Relaxed structures from a DFT study of In on Al's site near the interface of amorphous Al2O3 on amorphous InGaZnO4

They can include metastable forms and reference structures, such as a clean host or a free molecule. Learned potentials proposed many of the starting structures, and made any amorphous part.

A periodic cell (Al51Ga20In21O158Zn20), relaxed in r2SCAN:
270
Lattice="11 0 0 0 11 0 0 0 25.6374" pbc="T T T"
O 7.593 9.487 0.237
O 0.287 9.92 0.247
Ga 8.296 3.741 0.325
In 2.576 3.948 0.508
Zn 6.921 0.25 0.657
Zn 3.567 0.533 0.678
O 5.722 7.19 0.667
Ga 5.704 5.303 1.091
O 8.983 5.315 1.094
In 3.59 7.514 1.082
O 1.4 7.716 1.126
In 9.426 9.089 1.084
O 5.872 3.221 1.187
In 10.961 6.138 1.16
O 3.849 5.388 1.321
O 3.097 2.195 1.634
O 9.071 2.646 1.625
O 3.369 9.795 1.582
Zn 10.974 2.882 1.653
O 0.412 0.963 1.761
Zn 1.493 9.638 1.837
O 0.935 4.456 2.174
O 5.815 0.275 2.313
O 9.678 7.514 2.539
Ga 5.834 2.091 2.578
O 8.845 10.549 2.554
O 6.417 5.544 2.876
Zn 8.471 5.78 2.958
Ga 10.42 0.284 3.145
O 4.348 7.696 3.09
Ga 2.879 1.999 3.43
Zn 8.875 2.823 3.539
O 0.451 9.698 3.503
In 4.346 9.875 3.462
O 1.115 6.696 3.692
O 7.177 2.034 3.85
O 4.627 2.659 3.892
Zn 5.024 4.672 3.991
Ga 1.365 4.85 3.962
Ga 10.787 7.943 3.964
O 2.953 0.33 4.141
In 7.482 10.905 4.24
O 1.662 2.978 4.346
O 9.355 4.517 4.256
Zn 2.931 7.1 4.281
In 6.083 7.319 4.304
O 6.1 9.387 4.446
O 10.115 1.431 4.544
O 3.232 5.161 4.562
O 7.969 6.885 5.028
Zn 1.661 10.144 5.024
O 3.031 8.811 5.141
Ga 5.74 2.377 5.511
O 6.193 4.189 5.545
Zn 0.122 2.883 5.628
O 8.834 10.084 5.643
O 10.707 8.072 5.759
O 0.85 4.856 5.874
O 6.641 0.882 6.015
In 8.296 4.968 5.968
O 5.089 6.78 6.115
In 2.796 3.996 6.348
O 4.141 2.282 6.565
In 9.856 0.494 6.741
Zn 0.322 6.484 6.731
In 8.743 8.212 6.651
O 0.922 10.691 6.735
In 3.931 8.253 6.95
Zn 2.763 0.856 7.075
O 1.505 2.482 7.149
O 9.718 2.61 7.054
Zn 5.649 5.333 7.357
O 9.44 6.235 7.387
O 4.207 10.341 7.358
O 1.804 7.605 7.597
In 6.401 10.787 7.737
O 7.435 4.41 7.805
O 7.032 8.759 7.784
Ga 0.853 9.207 7.868
O 3.979 4.466 8.028
O 8.432 0.383 8.349
In 8.057 2.538 8.524
Ga 4.361 2.665 8.529
O 10.137 8.902 8.483
O 6.032 1.858 8.639
In 0.244 3.049 8.737
Zn 8.547 5.502 9.02
O 3.317 1.116 9.083
O 4.21 8.255 9.069
O 10.931 1.029 9.28
O 5.912 6.048 9.261
Ga 3.875 10.145 9.263
O 1.95 9.705 9.35
O 9.474 3.825 9.638
Zn 2.237 7.548 9.578
In 6.322 8.081 9.622
O 5.689 10.335 9.904
Zn 1.617 0.527 9.986
O 1.623 3.921 10.009
Ga 9.947 7.913 10.065
O 8.286 7.037 10.226
In 9.377 0.162 10.347
Ga 4.643 5.236 10.287
O 4.476 3.368 10.387
O 0.441 6.921 10.36
Zn 6.012 1.368 10.544
O 7.942 1.709 10.622
O 3.161 6.348 10.767
Ga 2.805 3.04 11.186
O 9.623 9.315 11.272
O 2.133 1.403 11.6
In 1.14 5.353 11.609
In 9.193 3.003 11.665
O 3.492 9.304 11.725
O 5.375 5.83 11.998
Zn 7.425 6.295 11.961
Ga 4.237 7.425 11.974
O 5.997 8.332 12.035
O 5.228 1.084 12.232
Zn 5.203 10.194 12.171
O 10.116 0.99 12.28
O 10.984 3.655 12.334
O 8.086 4.576 12.414
O 2.727 4.205 12.595
Ga 0.857 1.263 12.886
Ga 9.85 8.927 13.07
O 0.637 8.35 13.245
Ga 2.378 9.205 13.222
Zn 4.349 4.753 13.42
O 8.392 7.66 13.387
O 3.232 7.395 13.484
O 0.38 5.714 13.605
Ga 5.988 1.806 13.685
O 7.872 2.131 13.787
O 1.575 10.815 13.803
O 5.803 3.598 13.872
Ga 6.751 8.427 13.864
Al 7.606 3.976 14.003
Al 0.005 4.046 14.121
O 6.375 10.201 14.077
O 0.535 2.279 14.376
Al 0.783 7.106 14.521
O 9.582 10.058 14.483
In 9.417 1.119 14.803
O 9.335 3.993 14.907
O 7.149 5.457 14.893
O 3.09 9.271 15.068
O 4.11 5.685 15.27
Al 3.651 7.541 15.297
O 5.711 7.634 15.257
O 5.387 1.387 15.422
In 8.805 6.406 15.562
O 10.448 7.553 15.56
Al 1.934 10.505 15.563
O 3.062 3.365 15.736
O 2.009 6.775 15.686
Al 6.285 10.888 15.712
O 0.73 4.276 15.878
Al 5.733 5.748 15.914
Al 2.471 5.041 16.014
Al 9.821 9.159 16.042
Al 1.349 2.527 16.063
O 8.176 8.425 16.23
O 7.931 0.3 16.26
O 2.229 1.034 16.282
Al 4.59 2.733 16.369
O 0.444 9.879 16.364
O 10.463 1.933 16.572
Al 9.646 3.55 16.75
O 5.673 4.119 16.79
O 5.558 9.741 16.811
Al 6.584 8.236 16.951
O 8.862 5.126 17.245
O 7.979 2.82 17.286
O 3.925 7.678 17.261
O 6.587 6.414 17.402
Al 7.203 4.373 17.654
O 2.748 10.209 17.703
Al 7.897 1.155 17.81
O 2.491 5.218 17.796
Al 4.19 9.319 17.831
O 4.279 1.951 17.911
O 1.523 2.627 18.029
Al 2.627 1.081 18.132
Al 0.991 9.648 18.051
Al 2.695 6.889 18.294
O 10.307 3.552 18.515
O 1.354 7.993 18.496
O 10.182 9.151 18.539
O 6.469 0.541 18.641
Al 10.876 1.825 18.655
Al 1.152 4.335 18.653
O 6.79 8.527 18.726
O 0.879 0.255 18.831
O 9.312 0.859 18.811
O 0.117 5.786 18.857
Al 9.446 5.095 19.201
Al 7.202 6.807 19.166
Al 10.69 7.484 19.241
O 8.942 6.87 19.347
O 7.434 4.782 19.362
Al 5.107 1.542 19.461
O 4.555 9.36 19.622
Al 9.475 10.326 19.671
Al 6.381 9.986 19.796
O 3.327 0.933 19.889
O 3.426 6.763 19.914
O 1.875 4.271 20.342
O 5.929 6.424 20.362
O 0.451 1.95 20.451
O 5.978 2.826 20.45
O 7.988 10.207 20.526
Al 0.981 0.23 20.719
Al 4.825 7.793 20.731
Al 6.142 4.654 20.8
O 2.078 9.785 20.848
O 5.556 0.378 20.872
O 9.772 4.743 20.932
Al 3.761 10.515 20.934
O 0.124 7.508 20.971
Al 2.943 5.509 21.054
O 10.455 10.39 21.088
Al 1.3 3.027 21.486
O 6.186 8.809 21.462
O 4.368 4.603 21.637
Al 6.592 1.684 21.817
Al 0.048 5.82 21.802
Al 1.666 8.197 21.768
O 3.607 8.232 22.011
Al 7.584 9.633 22.145
O 8.267 2.359 22.247
O 1.814 6.298 22.158
O 7.191 4.876 22.307
Al 8.88 4.217 22.385
O 1.005 0.495 22.536
O 2.693 2.484 22.511
O 0.42 3.991 22.64
O 3.865 10.946 22.755
Al 4.143 3.403 22.926
Al 10.612 10.263 22.876
O 6.977 0.121 23.006
O 9.058 9.097 22.994
O 5.614 2.435 23.125
O 9.784 5.971 23.081
Al 2.474 0.876 23.314
O 0.767 8.874 23.275
O 5.029 6.437 23.626
Al 4.152 7.909 23.638
Al 6.587 5.767 23.724
Al 5.345 10.832 23.736
Al 9.28 7.485 23.772
Al 8.712 1.741 23.868
O 10.002 0.544 24.19
O 9.314 3.557 24.208
O 7.585 7.177 24.204
Al 0.102 3.938 24.338
O 5.369 9.129 24.256
O 4.063 3.491 24.696
O 2.836 8.057 24.767
O 2.152 0.545 24.974
Al 5.719 2.662 25.022
Al 1.051 8.403 25.013
O 6.697 4.61 25.106
O 5.196 0.825 25.212
O 7.507 1.959 25.176
O 1.006 5.152 25.212
O 10.271 7.676 25.237
Al 6.569 8.232 25.216
O 0.577 2.58 25.358
Al 0.448 0.749 25.519

A periodic cell (Al51Ga20In21O158Zn20), relaxed in r2SCAN:
270
Lattice="11 0 0 0 11 0 0 0 25.6374" pbc="T T T"
O 7.591 9.487 0.243
Ga 8.294 3.741 0.331
O 0.284 9.919 0.253
In 2.574 3.948 0.514
Zn 6.918 0.249 0.662
Zn 3.565 0.532 0.684
O 5.719 7.189 0.673
Ga 5.702 5.302 1.097
O 8.981 5.314 1.099
In 3.588 7.514 1.088
O 1.397 7.715 1.132
In 9.424 9.088 1.091
O 5.87 3.22 1.193
In 10.958 6.137 1.165
O 3.846 5.388 1.327
O 3.095 2.194 1.64
O 9.069 2.646 1.63
O 3.366 9.793 1.587
Zn 10.972 2.881 1.658
O 0.409 0.962 1.767
Zn 1.49 9.637 1.843
O 0.933 4.456 2.18
O 5.809 0.275 2.316
O 9.676 7.513 2.545
Ga 5.831 2.089 2.583
O 8.843 10.548 2.561
O 6.415 5.544 2.882
Zn 8.469 5.78 2.964
O 4.346 7.696 3.096
Ga 10.418 0.283 3.151
Ga 2.877 1.998 3.435
Zn 8.872 2.822 3.544
O 0.448 9.698 3.509
In 4.343 9.874 3.467
O 1.114 6.696 3.698
O 7.174 2.031 3.855
O 4.625 2.658 3.897
Zn 5.022 4.671 3.997
Ga 1.363 4.849 3.967
Ga 10.785 7.942 3.971
O 2.95 0.329 4.147
In 7.481 10.905 4.249
O 9.351 4.516 4.262
Zn 2.93 7.099 4.288
In 6.081 7.319 4.31
O 1.66 2.977 4.352
O 6.098 9.387 4.451
O 10.112 1.43 4.551
O 3.231 5.16 4.567
O 7.967 6.885 5.035
Zn 1.659 10.143 5.03
O 3.029 8.811 5.148
Ga 5.738 2.376 5.518
Zn 0.12 2.882 5.634
O 6.191 4.188 5.551
O 8.833 10.083 5.651
O 10.706 8.072 5.766
O 0.848 4.855 5.879
O 6.641 0.883 6.023
In 8.293 4.967 5.975
O 5.087 6.779 6.121
In 2.793 3.994 6.353
O 4.139 2.281 6.571
In 9.854 0.494 6.75
Zn 0.321 6.483 6.737
In 8.741 8.211 6.658
O 0.92 10.691 6.741
In 3.93 8.253 6.957
Zn 2.761 0.855 7.082
O 9.716 2.61 7.06
O 1.502 2.481 7.154
Zn 5.647 5.333 7.363
O 9.438 6.234 7.393
O 4.205 10.341 7.365
O 1.802 7.604 7.604
In 6.399 10.787 7.745
O 7.432 4.41 7.811
O 7.03 8.759 7.792
Ga 0.851 9.206 7.874
O 3.977 4.465 8.033
O 8.43 0.382 8.356
In 8.055 2.537 8.53
Ga 4.359 2.665 8.535
O 10.136 8.901 8.491
O 6.029 1.858 8.646
In 0.242 3.048 8.743
Zn 8.545 5.501 9.026
O 3.314 1.115 9.089
O 4.208 8.254 9.076
O 10.928 1.028 9.284
O 5.909 6.047 9.267
Ga 3.873 10.144 9.27
O 1.948 9.705 9.356
O 9.472 3.824 9.644
Zn 2.235 7.548 9.585
In 6.32 8.08 9.629
O 5.686 10.335 9.911
Zn 1.614 0.527 9.992
O 1.621 3.922 10.015
Ga 9.945 7.912 10.073
O 8.285 7.036 10.233
Ga 4.641 5.236 10.295
In 9.375 0.162 10.354
O 4.474 3.368 10.393
O 0.439 6.92 10.367
Zn 6.01 1.368 10.551
O 7.94 1.709 10.629
O 3.16 6.348 10.773
Ga 2.803 3.04 11.191
O 9.62 9.315 11.28
O 2.131 1.403 11.606
In 1.138 5.353 11.617
In 9.191 3.002 11.671
O 3.49 9.303 11.732
O 5.374 5.83 12.005
Zn 7.424 6.295 11.968
Ga 4.236 7.424 11.981
O 5.996 8.332 12.041
O 5.225 1.083 12.239
Zn 5.201 10.194 12.176
O 10.114 0.989 12.286
O 10.981 3.656 12.34
O 8.084 4.575 12.421
O 2.725 4.205 12.601
Ga 0.855 1.263 12.892
Ga 9.848 8.927 13.079
Ga 2.376 9.204 13.228
O 0.634 8.349 13.254
Zn 4.347 4.752 13.426
O 8.39 7.659 13.395
O 3.23 7.394 13.491
O 0.379 5.714 13.613
Ga 5.986 1.805 13.692
O 7.87 2.13 13.794
O 1.573 10.815 13.809
O 5.801 3.597 13.878
Ga 6.749 8.427 13.87
Al 7.604 3.975 14.01
Al 0.002 4.046 14.128
O 6.373 10.201 14.083
O 0.534 2.279 14.382
Al 0.78 7.106 14.53
O 9.58 10.057 14.493
In 9.415 1.118 14.812
O 9.333 3.992 14.913
O 7.147 5.457 14.9
O 3.089 9.27 15.074
O 4.107 5.684 15.276
Al 3.65 7.541 15.303
O 5.708 7.633 15.263
O 5.385 1.386 15.429
In 8.801 6.408 15.569
O 10.446 7.552 15.57
Al 1.933 10.505 15.569
O 3.059 3.365 15.743
O 2.008 6.775 15.694
Al 6.283 10.887 15.718
O 0.727 4.275 15.886
Al 5.73 5.746 15.92
Al 2.468 5.041 16.02
Al 1.347 2.527 16.069
Al 9.819 9.158 16.055
O 8.172 8.425 16.237
O 7.928 0.299 16.267
O 2.227 1.034 16.288
Al 4.587 2.732 16.375
O 0.444 9.879 16.37
O 10.462 1.932 16.578
Al 9.645 3.55 16.756
O 5.671 4.118 16.796
O 5.556 9.741 16.817
Al 6.58 8.234 16.957
O 7.977 2.82 17.292
O 8.86 5.125 17.251
O 3.923 7.678 17.268
O 6.585 6.412 17.407
Al 7.201 4.372 17.66
O 2.747 10.209 17.709
Al 7.895 1.155 17.817
O 2.489 5.218 17.803
Al 4.188 9.318 17.837
O 4.277 1.95 17.918
O 1.521 2.626 18.035
Al 2.626 1.081 18.138
Al 0.991 9.648 18.056
Al 2.693 6.889 18.3
O 10.305 3.551 18.521
O 1.352 7.993 18.502
O 10.178 9.15 18.539
O 6.466 0.54 18.647
Al 10.874 1.825 18.66
Al 1.15 4.335 18.659
O 6.786 8.526 18.732
O 0.877 0.254 18.837
O 9.31 0.858 18.816
O 0.115 5.786 18.862
Al 9.444 5.095 19.207
Al 7.2 6.806 19.172
Al 10.687 7.483 19.246
O 7.432 4.781 19.368
O 8.94 6.87 19.353
Al 5.104 1.541 19.467
O 4.553 9.359 19.628
Al 9.473 10.324 19.674
Al 6.378 9.985 19.802
O 3.324 0.932 19.895
O 3.424 6.763 19.92
O 1.873 4.27 20.348
O 5.926 6.423 20.368
O 0.449 1.949 20.457
O 5.976 2.826 20.456
O 7.986 10.205 20.531
Al 0.979 0.229 20.724
Al 4.823 7.792 20.737
Al 6.14 4.654 20.806
O 5.554 0.378 20.878
O 9.769 4.743 20.937
O 2.075 9.784 20.853
Al 3.759 10.514 20.94
O 0.121 7.508 20.976
Al 2.941 5.508 21.06
O 10.453 10.388 21.092
Al 1.298 3.026 21.491
O 6.184 8.809 21.468
O 4.365 4.602 21.643
Al 6.59 1.683 21.823
Al 0.045 5.819 21.807
Al 1.663 8.197 21.773
O 3.605 8.232 22.017
O 1.811 6.298 22.163
Al 7.582 9.633 22.15
O 8.264 2.358 22.252
O 7.189 4.875 22.312
Al 8.878 4.216 22.391
O 1.003 0.494 22.541
O 2.69 2.483 22.517
O 0.418 3.99 22.645
O 3.862 10.945 22.761
Al 4.14 3.402 22.932
Al 10.609 10.261 22.881
O 6.975 0.121 23.012
O 9.055 9.096 23
O 5.612 2.435 23.13
O 9.782 5.971 23.087
Al 2.471 0.875 23.32
O 0.765 8.873 23.281
O 5.027 6.437 23.631
Al 4.149 7.908 23.644
Al 6.585 5.767 23.73
Al 5.343 10.831 23.741
Al 9.278 7.484 23.778
Al 8.71 1.74 23.874
O 10 0.543 24.195
O 9.311 3.556 24.214
O 7.582 7.176 24.21
Al 0.099 3.937 24.343
O 5.367 9.128 24.262
O 4.061 3.491 24.702
O 2.833 8.056 24.773
O 2.15 0.544 24.979
Al 5.716 2.662 25.028
Al 1.049 8.402 25.019
O 6.694 4.609 25.112
O 5.193 0.824 25.217
O 7.504 1.958 25.182
O 1.004 5.151 25.217
O 10.268 7.675 25.242
Al 6.567 8.232 25.222
O 0.575 2.579 25.363
Al 0.445 0.748 25.525

A periodic cell (Al51Ga20In21O158Zn20), relaxed in HSE06:
270
Lattice="11 0 0 0 11 0 0 0 25.6374" pbc="T T T"
O 7.586 9.478 0.249
O 0.26 9.911 0.241
Ga 8.29 3.746 0.302
In 2.589 3.955 0.506
Zn 6.857 0.232 0.596
O 5.703 7.197 0.639
Zn 3.595 0.529 0.681
Ga 5.693 5.316 1.086
O 8.993 5.32 1.052
In 10.962 6.127 1.138
In 3.585 7.53 1.073
O 1.391 7.702 1.108
In 9.411 9.075 1.099
O 5.873 3.235 1.18
O 3.84 5.409 1.305
O 3.074 2.209 1.622
O 9.055 2.676 1.613
Zn 10.965 2.872 1.625
O 3.349 9.764 1.561
O 0.401 0.95 1.736
Zn 1.478 9.636 1.817
O 5.638 0.314 2.151
O 0.911 4.453 2.186
O 9.695 7.497 2.534
Ga 5.82 2.076 2.552
O 8.866 10.489 2.624
O 6.406 5.58 2.872
Zn 8.46 5.756 2.902
Ga 10.436 0.282 3.135
O 4.375 7.724 3.086
Ga 2.899 1.989 3.416
In 4.389 9.9 3.399
Zn 8.836 2.801 3.531
O 0.468 9.694 3.505
O 1.149 6.694 3.699
O 7.153 1.931 3.822
O 4.64 2.654 3.881
Ga 10.814 7.931 3.948
Zn 5.041 4.672 4.006
Ga 1.382 4.842 3.956
O 2.977 0.309 4.1
O 9.248 4.52 4.244
Zn 2.964 7.102 4.275
In 6.096 7.372 4.305
O 6.167 9.444 4.349
O 1.705 2.965 4.361
In 7.611 10.907 4.38
O 10.102 1.471 4.473
O 3.241 5.156 4.567
Zn 1.7 10.12 5.004
O 7.946 6.943 5.079
O 3.072 8.799 5.164
Ga 5.738 2.344 5.503
O 6.197 4.152 5.542
Zn 0.109 2.806 5.616
O 10.714 8.047 5.742
O 0.828 4.811 5.842
O 8.916 10.131 5.808
In 8.247 5.016 5.951
O 6.68 0.898 6.077
O 5.126 6.793 6.115
In 2.777 3.934 6.302
O 4.139 2.234 6.548
Zn 0.327 6.45 6.693
In 8.773 8.208 6.679
O 0.994 10.646 6.753
In 9.95 0.42 7.027
In 3.952 8.236 6.959
Zn 2.779 0.827 7.084
O 9.736 2.521 7.109
O 1.491 2.456 7.153
Zn 5.625 5.315 7.368
O 9.446 6.232 7.376
O 4.256 10.317 7.374
O 1.832 7.553 7.602
O 7.447 4.416 7.793
O 7.064 8.77 7.82
In 6.416 10.788 7.783
Ga 0.909 9.15 7.863
O 3.955 4.425 7.96
O 8.397 0.372 8.478
In 8.046 2.546 8.528
Ga 4.353 2.66 8.511
O 10.187 8.894 8.477
O 6.029 1.873 8.661
In 0.243 3.023 8.74
Zn 8.576 5.501 9.007
O 3.315 1.107 9.079
O 4.231 8.239 9.069
O 10.912 0.968 9.245
O 5.895 6.022 9.287
O 1.986 9.68 9.35
Ga 3.894 10.129 9.255
O 9.479 3.812 9.63
Zn 2.253 7.517 9.588
In 6.321 8.051 9.611
O 5.673 10.334 9.935
Zn 1.616 0.496 9.976
O 1.588 3.909 10.018
Ga 9.96 7.934 10.076
O 8.301 7.044 10.223
In 9.358 0.207 10.437
O 4.449 3.376 10.369
Ga 4.663 5.233 10.366
O 0.443 6.925 10.387
Zn 6.01 1.4 10.565
O 7.937 1.763 10.666
O 3.175 6.349 10.799
Ga 2.786 3.031 11.172
O 9.638 9.333 11.287
O 2.089 1.404 11.587
In 1.147 5.352 11.624
In 9.186 3.06 11.672
O 3.484 9.293 11.776
O 5.373 5.838 12.045
Zn 7.442 6.328 11.989
Ga 4.228 7.431 12.019
O 5.985 8.329 12.06
Zn 5.194 10.202 12.158
O 10.124 1.029 12.294
O 5.246 1.093 12.259
O 10.954 3.704 12.349
O 8.067 4.595 12.442
O 2.739 4.196 12.573
Ga 0.863 1.259 12.92
Ga 9.845 8.925 13.088
O 0.63 8.358 13.271
Ga 2.371 9.206 13.262
O 8.374 7.692 13.392
Zn 4.333 4.742 13.455
O 3.215 7.389 13.524
O 0.45 5.709 13.629
Ga 5.991 1.814 13.717
O 7.87 2.146 13.829
O 1.577 10.819 13.84
O 5.804 3.604 13.905
Ga 6.734 8.444 13.882
Al 7.604 3.989 14.031
Al 0.007 4.061 14.139
O 6.37 10.213 14.107
O 0.565 2.316 14.377
Al 0.797 7.112 14.539
O 9.581 10.079 14.488
In 9.386 1.127 14.843
O 9.34 4.021 14.921
O 7.153 5.467 14.927
O 3.075 9.265 15.096
O 4.101 5.689 15.303
Al 3.639 7.538 15.33
O 5.71 7.638 15.276
O 5.378 1.395 15.445
O 10.426 7.553 15.534
In 8.788 6.416 15.622
Al 1.931 10.502 15.607
O 1.998 6.779 15.732
Al 6.272 10.896 15.738
O 3.054 3.376 15.757
O 0.714 4.28 15.919
Al 5.728 5.751 15.936
Al 2.457 5.046 16.046
Al 9.818 9.16 16.028
Al 1.342 2.535 16.074
O 7.917 0.306 16.28
O 2.216 1.043 16.299
O 8.178 8.431 16.256
Al 4.581 2.742 16.391
O 0.428 9.871 16.386
O 10.452 1.938 16.557
Al 9.66 3.562 16.758
O 5.671 4.122 16.812
O 5.548 9.743 16.828
Al 6.575 8.24 16.965
O 7.985 2.826 17.294
O 8.862 5.126 17.268
O 3.921 7.679 17.279
O 6.591 6.419 17.412
Al 7.205 4.37 17.668
O 2.73 10.206 17.695
Al 7.893 1.165 17.826
O 2.484 5.219 17.822
Al 4.176 9.321 17.839
O 4.265 1.955 17.925
O 1.51 2.627 18.041
Al 2.615 1.084 18.143
Al 0.974 9.644 18.075
Al 2.686 6.892 18.306
O 10.306 3.552 18.525
O 1.346 7.991 18.513
O 6.463 0.55 18.647
O 10.186 9.15 18.575
Al 10.876 1.831 18.677
Al 1.139 4.337 18.665
O 6.771 8.524 18.737
O 0.873 0.258 18.843
O 9.314 0.864 18.814
O 0.107 5.787 18.871
Al 9.439 5.099 19.214
Al 7.195 6.807 19.177
Al 10.682 7.483 19.262
O 7.426 4.787 19.372
O 8.934 6.871 19.355
Al 5.096 1.54 19.468
O 4.542 9.366 19.624
Al 9.475 10.335 19.68
Al 6.369 9.989 19.802
O 3.32 0.924 19.888
O 3.426 6.767 19.919
O 1.869 4.275 20.349
O 5.967 2.833 20.445
O 5.924 6.428 20.372
O 0.455 1.952 20.462
O 7.982 10.207 20.516
Al 0.973 0.231 20.733
Al 4.822 7.797 20.733
Al 6.131 4.658 20.807
O 2.059 9.782 20.846
O 5.55 0.386 20.874
O 9.766 4.742 20.94
Al 3.743 10.505 20.93
O 0.114 7.504 20.986
Al 2.938 5.516 21.055
O 10.441 10.407 21.101
Al 1.303 3.032 21.492
O 6.178 8.826 21.454
O 4.357 4.605 21.636
Al 6.588 1.699 21.808
Al 0.045 5.815 21.809
Al 1.654 8.197 21.773
O 3.6 8.247 22.005
Al 7.582 9.641 22.135
O 8.258 2.368 22.237
O 1.811 6.306 22.155
O 7.183 4.883 22.308
Al 8.869 4.225 22.388
O 1.002 0.492 22.543
O 2.687 2.483 22.519
O 0.428 4.003 22.638
O 3.848 10.947 22.736
Al 4.136 3.405 22.922
Al 10.602 10.264 22.882
O 6.979 0.131 22.99
O 9.047 9.096 22.987
O 5.611 2.454 23.108
O 9.777 5.972 23.081
Al 2.468 0.873 23.321
O 0.753 8.873 23.276
O 5.032 6.463 23.603
Al 4.145 7.925 23.633
Al 6.579 5.779 23.72
Al 5.338 10.842 23.69
Al 9.276 7.488 23.767
Al 8.701 1.743 23.853
O 9.986 0.541 24.175
O 9.309 3.556 24.191
O 7.58 7.184 24.194
O 5.369 9.146 24.24
Al 0.098 3.922 24.331
O 4.064 3.509 24.686
O 2.828 8.059 24.758
O 2.152 0.534 24.977
Al 5.716 2.676 25.005
Al 1.039 8.402 25.01
O 5.177 0.845 25.145
O 6.689 4.624 25.101
O 7.497 1.969 25.157
O 1.009 5.116 25.221
O 10.261 7.676 25.233
Al 6.561 8.237 25.198
O 0.554 2.558 25.337
Al 0.443 0.737 25.505
